Relaxed surfaces of AuPdPt4 (C2/m)

Miller indices refer to the conventional cell with roughly a = 8.8 Å, b = 3.9 Å, c = 31.9 Å, beta = 93.1°. A slab's termination, or an adsorbate's site, needn't be the most stable one. Unless it was free, the lattice is the bulk crystal's, which may come from another functional.

A (001) slab (6 Au, 6 Pd and 24 Pt atoms), relaxed in RPBE:
36
Lattice="4.0063 0 0 -2.0031 4.4922 0 0 0 45.8212" pbc="T T F"
Au 0 3.199 7.298
Au 2.003 1.426 8.085
Au 2.003 4.162 9.092
Pd 0 2.345 10.053
Pd 2.003 0.577 10.953
Pd 2.003 3.279 11.841
Pt 0 1.479 12.716
Pt 0 4.159 13.606
Pt 2.003 2.342 14.483
Pt 0 0.532 15.368
Pt 0 3.206 16.256
Pt 2.003 1.397 17.148
Pt 2.003 4.094 18.03
Pt 0 2.3 18.913
Pt 2.003 0.5 19.808
Pt 2.003 3.195 20.696
Pt 0 1.401 21.578
Pt 0 4.094 22.466
Pt 2.003 2.292 23.356
Pt 0 0.493 24.243
Pt 0 3.191 25.126
Pt 2.003 1.393 26.014
Pt 2.003 4.086 26.908
Pt 0 2.292 27.792
Pt 2.003 0.497 28.673
Pt 2.003 3.18 29.565
Pt 0 1.362 30.453
Pt 0 4.044 31.339
Pt 2.003 2.227 32.215
Pt 0 0.414 33.105
Pd 0 3.107 33.98
Pd 2.003 1.317 34.868
Pd 2.003 4.041 35.768
Au 0 2.224 36.729
Au 2.003 0.468 37.736
Au 2.003 3.187 38.523

A (001) slab with C added as an adsorbate (18 Au, 1 C, 18 Pd and 72 Pt atoms), relaxed in RPBE with the first 96 atoms held:
109
Lattice="-6.0094 4.4922 0 -6.0094 -4.4922 0 0 0 45.8212" pbc="T T F"
Au -10.016 -1.293 6.048
Au -6.009 -1.293 6.048
Au -2.003 -1.293 6.048
Au -10.016 1.426 6.835
Au -6.009 1.426 6.835
Au -2.003 1.426 6.835
Au -8.013 -0.33 7.842
Au -4.006 -0.33 7.842
Au -6.009 4.162 7.842
Pd -6.009 -2.147 8.803
Pd -8.013 2.345 8.803
Pd -4.006 2.345 8.803
Pd -10.016 0.577 9.703
Pd -6.009 0.577 9.703
Pd -2.003 0.577 9.703
Pd -8.013 -1.214 10.591
Pd -4.006 -1.214 10.591
Pd -6.009 3.279 10.591
Pt -6.009 -3.013 11.466
Pt -8.013 1.479 11.466
Pt -4.006 1.479 11.466
Pt -10.016 -0.333 12.356
Pt -6.009 -0.333 12.356
Pt -2.003 -0.333 12.356
Pt -8.013 -2.15 13.233
Pt -4.006 -2.15 13.233
Pt -6.009 2.342 13.233
Pt -6.009 -3.961 14.118
Pt -8.013 0.532 14.118
Pt -4.006 0.532 14.118
Pt -10.016 -1.286 15.006
Pt -6.009 -1.286 15.006
Pt -2.003 -1.286 15.006
Pt -10.016 1.397 15.898
Pt -6.009 1.397 15.898
Pt -2.003 1.397 15.898
Pt -8.013 -0.399 16.78
Pt -4.006 -0.399 16.78
Pt -6.009 4.094 16.78
Pt -6.009 -2.192 17.663
Pt -8.013 2.3 17.663
Pt -4.006 2.3 17.663
Pt -10.016 0.5 18.558
Pt -6.009 0.5 18.558
Pt -2.003 0.5 18.558
Pt -8.013 -1.297 19.446
Pt -4.006 -1.297 19.446
Pt -6.009 3.195 19.446
Pt -6.009 -3.092 20.328
Pt -8.013 1.401 20.328
Pt -4.006 1.401 20.328
Pt -10.016 -0.398 21.216
Pt -6.009 -0.398 21.216
Pt -2.003 -0.398 21.216
Pt -8.013 -2.201 22.106
Pt -4.006 -2.201 22.106
Pt -6.009 2.292 22.106
Pt -6.009 -3.999 22.993
Pt -8.013 0.493 22.993
Pt -4.006 0.493 22.993
Pt -10.016 -1.301 23.876
Pt -6.009 -1.301 23.876
Pt -2.003 -1.301 23.876
Pt -10.016 1.393 24.764
Pt -6.009 1.393 24.764
Pt -2.003 1.393 24.764
Pt -8.013 -0.406 25.658
Pt -4.006 -0.406 25.658
Pt -6.009 4.086 25.658
Pt -6.009 -2.2 26.542
Pt -8.013 2.292 26.542
Pt -4.006 2.292 26.542
Pt -10.016 0.497 27.423
Pt -6.009 0.497 27.423
Pt -2.003 0.497 27.423
Pt -8.013 -1.312 28.315
Pt -4.006 -1.312 28.315
Pt -6.009 3.18 28.315
Pt -6.009 -3.13 29.203
Pt -8.013 1.362 29.203
Pt -4.006 1.362 29.203
Pt -10.016 -0.448 30.089
Pt -6.009 -0.448 30.089
Pt -2.003 -0.448 30.089
Pt -8.013 -2.265 30.965
Pt -4.006 -2.265 30.965
Pt -6.009 2.227 30.965
Pt -6.009 -4.078 31.855
Pt -8.013 0.414 31.855
Pt -4.006 0.414 31.855
Pd -10.016 -1.385 32.73
Pd -6.009 -1.385 32.73
Pd -2.003 -1.385 32.73
Pd -10.016 1.317 33.618
Pd -6.009 1.317 33.618
Pd -2.003 1.317 33.618
Pd -8.015 -0.452 34.544
Pd -4.003 -0.452 34.544
Pd -6.009 4.042 34.565
Au -6.009 -2.233 35.485
Au -8.023 2.212 35.494
Au -3.995 2.212 35.494
C -6.009 -4.247 36.394
Au -6.009 0.447 36.503
Au -9.948 0.481 36.637
Au -2.071 0.481 36.637
Au -7.999 -1.287 37.353
Au -4.02 -1.287 37.353
Au -6.009 2.977 37.505

A (001) slab with C added as an adsorbate (18 Au, 1 C, 18 Pd and 72 Pt atoms), relaxed in RPBE with the first 96 atoms held:
109
Lattice="-6.0094 4.4922 0 -6.0094 -4.4922 0 0 0 45.8212" pbc="T T F"
Au -10.016 -1.293 6.048
Au -6.009 -1.293 6.048
Au -2.003 -1.293 6.048
Au -10.016 1.426 6.835
Au -6.009 1.426 6.835
Au -2.003 1.426 6.835
Au -8.013 -0.33 7.842
Au -4.006 -0.33 7.842
Au -6.009 4.162 7.842
Pd -6.009 -2.147 8.803
Pd -8.013 2.345 8.803
Pd -4.006 2.345 8.803
Pd -10.016 0.577 9.703
Pd -6.009 0.577 9.703
Pd -2.003 0.577 9.703
Pd -8.013 -1.214 10.591
Pd -4.006 -1.214 10.591
Pd -6.009 3.279 10.591
Pt -6.009 -3.013 11.466
Pt -8.013 1.479 11.466
Pt -4.006 1.479 11.466
Pt -10.016 -0.333 12.356
Pt -6.009 -0.333 12.356
Pt -2.003 -0.333 12.356
Pt -8.013 -2.15 13.233
Pt -4.006 -2.15 13.233
Pt -6.009 2.342 13.233
Pt -6.009 -3.961 14.118
Pt -8.013 0.532 14.118
Pt -4.006 0.532 14.118
Pt -10.016 -1.286 15.006
Pt -6.009 -1.286 15.006
Pt -2.003 -1.286 15.006
Pt -10.016 1.397 15.898
Pt -6.009 1.397 15.898
Pt -2.003 1.397 15.898
Pt -8.013 -0.399 16.78
Pt -4.006 -0.399 16.78
Pt -6.009 4.094 16.78
Pt -6.009 -2.192 17.663
Pt -8.013 2.3 17.663
Pt -4.006 2.3 17.663
Pt -10.016 0.5 18.558
Pt -6.009 0.5 18.558
Pt -2.003 0.5 18.558
Pt -8.013 -1.297 19.446
Pt -4.006 -1.297 19.446
Pt -6.009 3.195 19.446
Pt -6.009 -3.092 20.328
Pt -8.013 1.401 20.328
Pt -4.006 1.401 20.328
Pt -10.016 -0.398 21.216
Pt -6.009 -0.398 21.216
Pt -2.003 -0.398 21.216
Pt -8.013 -2.201 22.106
Pt -4.006 -2.201 22.106
Pt -6.009 2.292 22.106
Pt -6.009 -3.999 22.993
Pt -8.013 0.493 22.993
Pt -4.006 0.493 22.993
Pt -10.016 -1.301 23.876
Pt -6.009 -1.301 23.876
Pt -2.003 -1.301 23.876
Pt -10.016 1.393 24.764
Pt -6.009 1.393 24.764
Pt -2.003 1.393 24.764
Pt -8.013 -0.406 25.658
Pt -4.006 -0.406 25.658
Pt -6.009 4.086 25.658
Pt -6.009 -2.2 26.542
Pt -8.013 2.292 26.542
Pt -4.006 2.292 26.542
Pt -10.016 0.497 27.423
Pt -6.009 0.497 27.423
Pt -2.003 0.497 27.423
Pt -8.013 -1.312 28.315
Pt -4.006 -1.312 28.315
Pt -6.009 3.18 28.315
Pt -6.009 -3.13 29.203
Pt -8.013 1.362 29.203
Pt -4.006 1.362 29.203
Pt -10.016 -0.448 30.089
Pt -6.009 -0.448 30.089
Pt -2.003 -0.448 30.089
Pt -8.013 -2.265 30.965
Pt -4.006 -2.265 30.965
Pt -6.009 2.227 30.965
Pt -6.009 -4.078 31.855
Pt -8.013 0.414 31.855
Pt -4.006 0.414 31.855
Pd -10.016 -1.385 32.73
Pd -6.009 -1.385 32.73
Pd -2.003 -1.385 32.73
Pd -10.016 1.317 33.618
Pd -6.009 1.317 33.618
Pd -2.003 1.317 33.618
Pd -4.006 -0.486 34.525
Pd -8.036 -0.427 34.538
Pd -5.986 4.065 34.538
Au -4.006 2.165 35.392
Au -6.069 -2.218 35.511
Au -7.953 2.274 35.511
Au -6.09 0.426 36.503
Au -1.922 0.426 36.503
Au -10.016 0.618 36.492
Au -4.006 -1.196 37.3
Au -8.146 -1.422 37.407
Au -5.876 3.07 37.407
C -10.016 -0.847 37.916

A (001) slab with C added as an adsorbate (18 Au, 1 C, 18 Pd and 72 Pt atoms), relaxed in RPBE with the first 96 atoms held:
109
Lattice="-6.0094 4.4922 0 -6.0094 -4.4922 0 0 0 45.8212" pbc="T T F"
Au -10.016 -1.293 6.048
Au -6.009 -1.293 6.048
Au -2.003 -1.293 6.048
Au -10.016 1.426 6.835
Au -6.009 1.426 6.835
Au -2.003 1.426 6.835
Au -8.013 -0.33 7.842
Au -4.006 -0.33 7.842
Au -6.009 4.162 7.842
Pd -6.009 -2.147 8.803
Pd -8.013 2.345 8.803
Pd -4.006 2.345 8.803
Pd -10.016 0.577 9.703
Pd -6.009 0.577 9.703
Pd -2.003 0.577 9.703
Pd -8.013 -1.214 10.591
Pd -4.006 -1.214 10.591
Pd -6.009 3.279 10.591
Pt -6.009 -3.013 11.466
Pt -8.013 1.479 11.466
Pt -4.006 1.479 11.466
Pt -10.016 -0.333 12.356
Pt -6.009 -0.333 12.356
Pt -2.003 -0.333 12.356
Pt -8.013 -2.15 13.233
Pt -4.006 -2.15 13.233
Pt -6.009 2.342 13.233
Pt -6.009 -3.961 14.118
Pt -8.013 0.532 14.118
Pt -4.006 0.532 14.118
Pt -10.016 -1.286 15.006
Pt -6.009 -1.286 15.006
Pt -2.003 -1.286 15.006
Pt -10.016 1.397 15.898
Pt -6.009 1.397 15.898
Pt -2.003 1.397 15.898
Pt -8.013 -0.399 16.78
Pt -4.006 -0.399 16.78
Pt -6.009 4.094 16.78
Pt -6.009 -2.192 17.663
Pt -8.013 2.3 17.663
Pt -4.006 2.3 17.663
Pt -10.016 0.5 18.558
Pt -6.009 0.5 18.558
Pt -2.003 0.5 18.558
Pt -8.013 -1.297 19.446
Pt -4.006 -1.297 19.446
Pt -6.009 3.195 19.446
Pt -6.009 -3.092 20.328
Pt -8.013 1.401 20.328
Pt -4.006 1.401 20.328
Pt -10.016 -0.398 21.216
Pt -6.009 -0.398 21.216
Pt -2.003 -0.398 21.216
Pt -8.013 -2.201 22.106
Pt -4.006 -2.201 22.106
Pt -6.009 2.292 22.106
Pt -6.009 -3.999 22.993
Pt -8.013 0.493 22.993
Pt -4.006 0.493 22.993
Pt -10.016 -1.301 23.876
Pt -6.009 -1.301 23.876
Pt -2.003 -1.301 23.876
Pt -10.016 1.393 24.764
Pt -6.009 1.393 24.764
Pt -2.003 1.393 24.764
Pt -8.013 -0.406 25.658
Pt -4.006 -0.406 25.658
Pt -6.009 4.086 25.658
Pt -6.009 -2.2 26.542
Pt -8.013 2.292 26.542
Pt -4.006 2.292 26.542
Pt -10.016 0.497 27.423
Pt -6.009 0.497 27.423
Pt -2.003 0.497 27.423
Pt -8.013 -1.312 28.315
Pt -4.006 -1.312 28.315
Pt -6.009 3.18 28.315
Pt -6.009 -3.13 29.203
Pt -8.013 1.362 29.203
Pt -4.006 1.362 29.203
Pt -10.016 -0.448 30.089
Pt -6.009 -0.448 30.089
Pt -2.003 -0.448 30.089
Pt -8.013 -2.265 30.965
Pt -4.006 -2.265 30.965
Pt -6.009 2.227 30.965
Pt -6.009 -4.078 31.855
Pt -8.013 0.414 31.855
Pt -4.006 0.414 31.855
Pd -10.016 -1.385 32.73
Pd -6.009 -1.385 32.73
Pd -2.003 -1.385 32.73
Pd -10.016 1.317 33.618
Pd -6.009 1.317 33.618
Pd -2.003 1.317 33.618
Pd -7.995 -0.443 34.516
Pd -4.024 -0.443 34.516
Pd -6.009 4.04 34.517
Au -6.009 -2.293 35.484
Au -8.035 2.254 35.489
Au -3.984 2.254 35.489
Au -9.948 0.423 36.494
Au -2.071 0.423 36.494
Au -6.009 0.591 36.527
Au -6.009 3.263 37.302
Au -8.049 -1.395 37.444
Au -3.97 -1.395 37.444
C -6.009 -1.264 37.38

A (001) slab with CH3 added as an adsorbate (18 Au, 1 C, 3 H, 18 Pd and 72 Pt atoms), relaxed in RPBE with the first 96 atoms held:
112
Lattice="-6.0094 4.4922 0 -6.0094 -4.4922 0 0 0 45.8212" pbc="T T F"
Au -10.016 -1.293 6.048
Au -6.009 -1.293 6.048
Au -2.003 -1.293 6.048
Au -10.016 1.426 6.835
Au -6.009 1.426 6.835
Au -2.003 1.426 6.835
Au -8.013 -0.33 7.842
Au -4.006 -0.33 7.842
Au -6.009 4.162 7.842
Pd -6.009 -2.147 8.803
Pd -8.013 2.345 8.803
Pd -4.006 2.345 8.803
Pd -10.016 0.577 9.703
Pd -6.009 0.577 9.703
Pd -2.003 0.577 9.703
Pd -8.013 -1.214 10.591
Pd -4.006 -1.214 10.591
Pd -6.009 3.279 10.591
Pt -6.009 -3.013 11.466
Pt -8.013 1.479 11.466
Pt -4.006 1.479 11.466
Pt -10.016 -0.333 12.356
Pt -6.009 -0.333 12.356
Pt -2.003 -0.333 12.356
Pt -8.013 -2.15 13.233
Pt -4.006 -2.15 13.233
Pt -6.009 2.342 13.233
Pt -6.009 -3.961 14.118
Pt -8.013 0.532 14.118
Pt -4.006 0.532 14.118
Pt -10.016 -1.286 15.006
Pt -6.009 -1.286 15.006
Pt -2.003 -1.286 15.006
Pt -10.016 1.397 15.898
Pt -6.009 1.397 15.898
Pt -2.003 1.397 15.898
Pt -8.013 -0.399 16.78
Pt -4.006 -0.399 16.78
Pt -6.009 4.094 16.78
Pt -6.009 -2.192 17.663
Pt -8.013 2.3 17.663
Pt -4.006 2.3 17.663
Pt -10.016 0.5 18.558
Pt -6.009 0.5 18.558
Pt -2.003 0.5 18.558
Pt -8.013 -1.297 19.446
Pt -4.006 -1.297 19.446
Pt -6.009 3.195 19.446
Pt -6.009 -3.092 20.328
Pt -8.013 1.401 20.328
Pt -4.006 1.401 20.328
Pt -10.016 -0.398 21.216
Pt -6.009 -0.398 21.216
Pt -2.003 -0.398 21.216
Pt -8.013 -2.201 22.106
Pt -4.006 -2.201 22.106
Pt -6.009 2.292 22.106
Pt -6.009 -3.999 22.993
Pt -8.013 0.493 22.993
Pt -4.006 0.493 22.993
Pt -10.016 -1.301 23.876
Pt -6.009 -1.301 23.876
Pt -2.003 -1.301 23.876
Pt -10.016 1.393 24.764
Pt -6.009 1.393 24.764
Pt -2.003 1.393 24.764
Pt -8.013 -0.406 25.658
Pt -4.006 -0.406 25.658
Pt -6.009 4.086 25.658
Pt -6.009 -2.2 26.542
Pt -8.013 2.292 26.542
Pt -4.006 2.292 26.542
Pt -10.016 0.497 27.423
Pt -6.009 0.497 27.423
Pt -2.003 0.497 27.423
Pt -8.013 -1.312 28.315
Pt -4.006 -1.312 28.315
Pt -6.009 3.18 28.315
Pt -6.009 -3.13 29.203
Pt -8.013 1.362 29.203
Pt -4.006 1.362 29.203
Pt -10.016 -0.448 30.089
Pt -6.009 -0.448 30.089
Pt -2.003 -0.448 30.089
Pt -8.013 -2.265 30.965
Pt -4.006 -2.265 30.965
Pt -6.009 2.227 30.965
Pt -6.009 -4.078 31.855
Pt -8.013 0.414 31.855
Pt -4.006 0.414 31.855
Pd -10.016 -1.385 32.73
Pd -6.009 -1.385 32.73
Pd -2.003 -1.385 32.73
Pd -10.016 1.317 33.618
Pd -6.009 1.317 33.618
Pd -2.003 1.317 33.618
Pd -8.014 -0.452 34.517
Pd -6.008 4.041 34.517
Pd -4.006 -0.477 34.578
Au -5.988 -2.254 35.486
Au -8.034 2.238 35.486
Au -4.006 2.218 35.472
Au -10.015 0.483 36.47
Au -6.025 0.473 36.456
Au -1.988 0.473 36.457
Au -8.024 -1.303 37.261
Au -5.997 3.189 37.26
Au -4.006 -1.266 37.439
C -4.015 -1.378 39.534
H -4.836 -2.041 39.833
H -3.046 -1.782 39.854
H -4.166 -0.363 39.923
